Relaxed structures: P-3m1 MgBr2(0001) on R-3m Sr2NI(10-14)

12 cells of MgBr2(0001) on 4 of Sr2NI(10-14), with [5-1-40] along [3-2-1-1]; the film is strained by −0.9% and −4.4% in the plane and +2.2% along its normal. The learned potential PET-MAD placed the film on the substrate, for up to three pairs of terminations. DFT then relaxed up to 6 Å on each side of the interface, with the rest of the substrate held and the rest of the film rigid, and the same atoms of each slab alone.

The interface (72 Br, 28 I, 36 Mg, 28 N and 56 Sr atoms), relaxed in r2SCAN+rVV10:
220
Lattice="4.0027 8.9908 0 -12.0082 8.9908 0 0 0 51.2" pbc="T T F"
I -0.003 2.681 6.87
I -8.008 11.671 6.87
I -4.006 11.671 6.87
I -0.003 11.671 6.87
Sr -6.002 5.628 7.043
Sr -2 5.628 7.043
Sr 2.003 5.628 7.043
Sr -6.002 14.619 7.043
N -8.008 7.154 7.508
N -4.005 7.154 7.508
N -0.003 7.154 7.508
N -8.008 16.145 7.508
Sr -10.01 8.935 7.571
Sr -6.007 8.935 7.571
Sr -2.004 8.935 7.571
Sr 1.998 8.935 7.571
Sr -8.009 7.328 9.975
Sr -4.007 7.328 9.975
Sr -0.004 7.328 9.975
Sr -8.009 16.318 9.975
I -6.004 4.502 10.162
I -2.002 4.502 10.162
I 2.001 4.502 10.162
N -10.009 9.09 10.208
N -6.007 9.09 10.208
N -2.004 9.09 10.208
N 1.999 9.09 10.208
I -6.004 13.493 10.162
Sr 0.001 1.787 10.459
Sr -8.004 10.778 10.459
Sr -4.001 10.778 10.459
Sr 0.001 10.778 10.459
Sr -10.007 9.132 12.844
Sr -6.004 9.132 12.844
Sr -2.001 9.132 12.844
Sr 2.001 9.132 12.844
N 0 1.863 13.159
I -8.005 6.358 13.159
I -4.003 6.358 13.159
I 0 6.358 13.159
N -8.005 10.854 13.159
N -4.003 10.853 13.159
N 0 10.853 13.159
I -8.005 15.349 13.159
Sr -2.001 3.584 13.474
Sr -10.007 12.575 13.474
Sr -6.004 12.575 13.474
Sr -2.001 12.575 13.474
Sr 0 1.923 15.817
Sr -8.005 10.914 15.817
Sr -4.003 10.914 15.817
Sr 0 10.914 15.817
N -2.001 3.645 16.132
I -10.007 8.14 16.132
I -6.004 8.14 16.132
I -2.001 8.14 16.132
I 2.001 8.14 16.132
N -10.007 12.636 16.132
N -6.004 12.635 16.132
N -2.001 12.636 16.132
Sr -4.003 5.366 16.448
Sr 0 5.366 16.448
Sr -8.005 14.357 16.448
Sr -4.003 14.357 16.448
Sr -2.001 3.705 18.79
Sr -10.007 12.696 18.79
Sr -6.004 12.696 18.79
Sr -2.001 12.696 18.79
I 0 0.931 19.106
N -4.003 5.427 19.106
N 0 5.427 19.106
I -8.005 9.922 19.106
I -4.003 9.922 19.106
I 0 9.922 19.106
N -8.005 14.418 19.106
N -4.003 14.418 19.106
Sr -6.004 7.148 19.421
Sr -2.001 7.148 19.421
Sr 2.001 7.148 19.421
Sr -6.004 16.139 19.421
Sr -4.002 5.501 21.785
Sr 0 5.499 21.778
Sr -8.005 14.488 21.784
Sr -4.005 14.488 21.782
N -6.006 7.189 22.049
N -2.002 7.193 22.048
N 2.002 7.189 22.047
N -6.005 16.178 22.048
I -2.006 2.769 22.119
I -10.003 11.756 22.109
I -6.006 11.759 22.121
I -2.001 11.763 22.119
Sr -8.007 8.949 22.283
Sr -4.005 8.952 22.284
Sr 0.001 8.952 22.286
Sr -8.005 17.94 22.282
N -0.001 0.103 24.747
Sr -6.009 7.334 24.66
Sr -2.001 7.341 24.663
Sr 2.006 7.332 24.66
N -8.009 9.099 24.748
N -4.005 9.102 24.749
Sr -6.006 16.327 24.668
N 0.003 9.106 24.753
Sr -1.994 1.624 25.245
I 0.017 4.583 25.212
Sr -10.003 10.62 25.232
Sr -2.012 10.626 25.237
I -4.011 4.639 25.292
Sr -6.01 10.61 25.252
I -8.004 13.587 25.3
I -4.017 13.573 25.284
Br -9.727 7.887 28.55
Br -0.743 1.188 28.644
Br -6.359 9.407 28.578
Br -3.015 10.902 28.633
Br -9.427 11.649 28.595
Br -6.044 13.13 28.626
Br -9.098 15.403 28.632
Br -6.665 5.655 28.659
Br -3.342 7.132 28.677
Br -0.031 8.649 28.698
Br -3.684 3.378 28.767
Br -0.407 4.919 28.791
Mg -8.506 9.647 30.095
Mg -8.164 13.418 30.132
Mg -4.812 14.901 30.124
Mg -7.834 17.132 30.121
Mg 0.484 2.926 30.234
Mg -5.471 7.401 30.172
Mg -2.144 8.89 30.212
Mg -5.171 11.167 30.164
Mg -1.819 12.665 30.228
Mg -2.491 5.166 30.308
Mg 0.84 6.668 30.257
Mg 1.167 10.394 30.282
Br 1.77 4.653 31.74
Br -7.621 7.689 31.657
Br -4.293 9.185 31.697
Br -10.607 9.889 31.661
Br -7.307 11.402 31.659
Br -3.959 12.917 31.709
Br -6.929 15.162 31.665
Br -1.601 3.149 31.822
Br -4.627 5.438 31.78
Br -1.272 6.943 31.812
Br 2.102 8.41 31.752
Br -0.974 10.661 31.774
Br -0.739 1.21 35.01
Br -3.741 3.458 35.01
Br -0.406 4.956 35.01
Br -6.743 5.706 35.01
Br -3.408 7.204 35.01
Br -9.745 7.953 35.01
Br -0.072 8.703 35.01
Br -6.41 9.452 35.01
Br -3.074 10.95 35.01
Br -9.412 11.699 35.01
Br -6.076 13.198 35.01
Br -9.078 15.446 35.01
Mg 0.48 2.966 36.543
Mg -2.522 5.214 36.543
Mg 0.814 6.712 36.543
Mg -5.524 7.461 36.543
Mg -2.188 8.96 36.543
Mg -8.526 9.709 36.543
Mg 1.147 10.458 36.543
Mg -5.191 11.208 36.543
Mg -1.855 12.706 36.543
Mg -8.193 13.455 36.543
Mg -4.857 14.954 36.543
Mg -7.859 17.201 36.543
Br -1.637 3.221 38.077
Br 1.699 4.72 38.077
Br -4.639 5.469 38.077
Br -1.303 6.968 38.077
Br -7.641 7.717 38.077
Br 2.032 8.466 38.077
Br -4.305 9.215 38.077
Br -10.643 9.965 38.077
Br -0.97 10.714 38.077
Br -7.307 11.463 38.077
Br -3.972 12.962 38.077
Br -6.974 15.209 38.077
Br -0.758 1.233 41.384
Br -3.76 3.481 41.384
Br -0.424 4.979 41.384
Br -6.762 5.728 41.384
Br -3.426 7.227 41.384
Br -9.764 7.976 41.384
Br -0.091 8.725 41.384
Br -6.428 9.474 41.384
Br -3.093 10.973 41.384
Br -9.43 11.722 41.384
Br -6.095 13.221 41.384
Br -9.097 15.468 41.384
Mg 0.459 2.991 42.917
Mg -2.543 5.238 42.917
Mg 0.792 6.737 42.917
Mg -5.545 7.486 42.917
Mg -2.21 8.985 42.917
Mg -8.547 9.734 42.917
Mg 1.126 10.483 42.917
Mg -5.212 11.232 42.917
Mg -1.876 12.731 42.917
Mg -8.214 13.48 42.917
Mg -4.878 14.978 42.917
Mg -7.88 17.226 42.917
Br -1.658 3.249 44.459
Br 1.678 4.748 44.459
Br -4.66 5.497 44.459
Br -1.324 6.996 44.459
Br -7.662 7.745 44.459
Br 2.011 8.494 44.459
Br -4.326 9.243 44.459
Br -10.664 9.992 44.459
Br -0.99 10.742 44.459
Br -7.328 11.491 44.459
Br -3.993 12.989 44.459
Br -6.995 15.237 44.459

The strained slab of P-3m1 MgBr2(0001) alone (72 Br and 36 Mg atoms), relaxed in r2SCAN+rVV10:
108
Lattice="4.0027 8.9908 0 -12.0082 8.9908 0 0 0 30.24" pbc="T T F"
Br -0.705 1.166 7.21
Br -3.705 3.413 7.211
Br -0.37 4.912 7.211
Br -6.707 5.661 7.211
Br -3.372 7.159 7.211
Br -9.711 7.908 7.211
Br -0.037 8.658 7.212
Br -6.375 9.407 7.211
Br -3.04 10.907 7.212
Br -9.377 11.655 7.21
Br -6.039 13.153 7.21
Br -9.044 15.401 7.211
Mg -8.495 9.67 8.75
Mg -4.824 14.914 8.75
Mg 0.512 2.926 8.75
Mg -2.49 5.174 8.752
Mg 0.845 6.673 8.752
Mg -5.491 7.422 8.751
Mg -2.157 8.921 8.751
Mg 1.179 10.419 8.751
Mg -5.159 11.168 8.751
Mg -1.822 12.667 8.751
Mg -8.16 13.416 8.75
Mg -7.828 17.163 8.75
Br -1.604 3.183 10.285
Br 1.732 4.682 10.284
Br -4.606 5.431 10.285
Br -1.271 6.93 10.285
Br -7.608 7.679 10.283
Br 2.065 8.428 10.285
Br -4.272 9.178 10.285
Br -10.61 9.927 10.284
Br -0.937 10.676 10.285
Br -7.275 11.425 10.284
Br -3.938 12.923 10.283
Br -6.94 15.172 10.283
Br -0.734 1.22 13.58
Br -3.736 3.467 13.58
Br -0.401 4.966 13.58
Br -6.738 5.715 13.58
Br -3.403 7.214 13.58
Br -9.74 7.963 13.58
Br -0.067 8.712 13.58
Br -6.405 9.461 13.58
Br -3.069 10.96 13.58
Br -9.407 11.709 13.58
Br -6.071 13.207 13.58
Br -9.073 15.455 13.58
Mg 0.485 2.976 15.113
Mg -2.517 5.223 15.113
Mg 0.819 6.722 15.113
Mg -5.519 7.471 15.113
Mg -2.183 8.97 15.113
Mg -8.521 9.719 15.113
Mg 1.152 10.468 15.113
Mg -5.185 11.217 15.113
Mg -1.85 12.716 15.113
Mg -8.188 13.465 15.113
Mg -4.852 14.963 15.113
Mg -7.854 17.211 15.113
Br -1.632 3.231 16.647
Br 1.704 4.73 16.647
Br -4.634 5.479 16.647
Br -1.298 6.977 16.647
Br -7.636 7.726 16.647
Br 2.037 8.476 16.647
Br -4.3 9.225 16.647
Br -10.638 9.974 16.647
Br -0.965 10.723 16.647
Br -7.302 11.473 16.647
Br -3.967 12.971 16.647
Br -6.969 15.219 16.647
Br -0.753 1.242 19.954
Br -3.755 3.49 19.954
Br -0.419 4.989 19.954
Br -6.757 5.738 19.954
Br -3.421 7.236 19.954
Br -9.759 7.986 19.954
Br -0.086 8.735 19.954
Br -6.423 9.484 19.954
Br -3.088 10.982 19.954
Br -9.425 11.732 19.954
Br -6.09 13.23 19.954
Br -9.092 15.478 19.954
Mg 0.464 3 21.488
Mg -2.538 5.248 21.488
Mg 0.797 6.746 21.488
Mg -5.54 7.496 21.488
Mg -2.205 8.994 21.488
Mg -8.542 9.743 21.488
Mg 1.131 10.493 21.488
Mg -5.207 11.242 21.488
Mg -1.871 12.74 21.488
Mg -8.209 13.489 21.488
Mg -4.873 14.988 21.488
Mg -7.875 17.236 21.488
Br -1.653 3.259 23.03
Br 1.683 4.757 23.03
Br -4.655 5.507 23.03
Br -1.319 7.005 23.03
Br -7.657 7.754 23.03
Br 2.017 8.504 23.03
Br -4.321 9.253 23.03
Br -10.659 10.002 23.03
Br -0.985 10.751 23.03
Br -7.323 11.501 23.03
Br -3.987 12.999 23.03
Br -6.989 15.247 23.03
